Relaxed structures from a DFT study of the gas-phase abstraction VOCl3 + H → VOCl2 + HCl

They can include metastable forms and fragments. Learned potentials proposed many of the starting structures.

A free molecule (2 Cl, 1 O and 1 V atoms, doublet), relaxed in ωB97X-D3(BJ):
4
pbc="F F F"
V -0.054 0.031 -0.102
Cl -0.279 1.341 1.606
Cl 1.105 -1.795 -0.095
O -0.772 0.422 -1.41

The products' complex (3 Cl, 1 H, 1 O and 1 V atoms, doublet), relaxed in ωB97X-D3(BJ):
6
pbc="F F F"
V -0.743 -0.087 0.093
Cl 0.311 -2.042 0.103
Cl 1.368 1.072 -0.421
Cl -1.313 0.915 1.956
O -1.591 0.207 -1.162
H 1.968 -0.064 -0.57
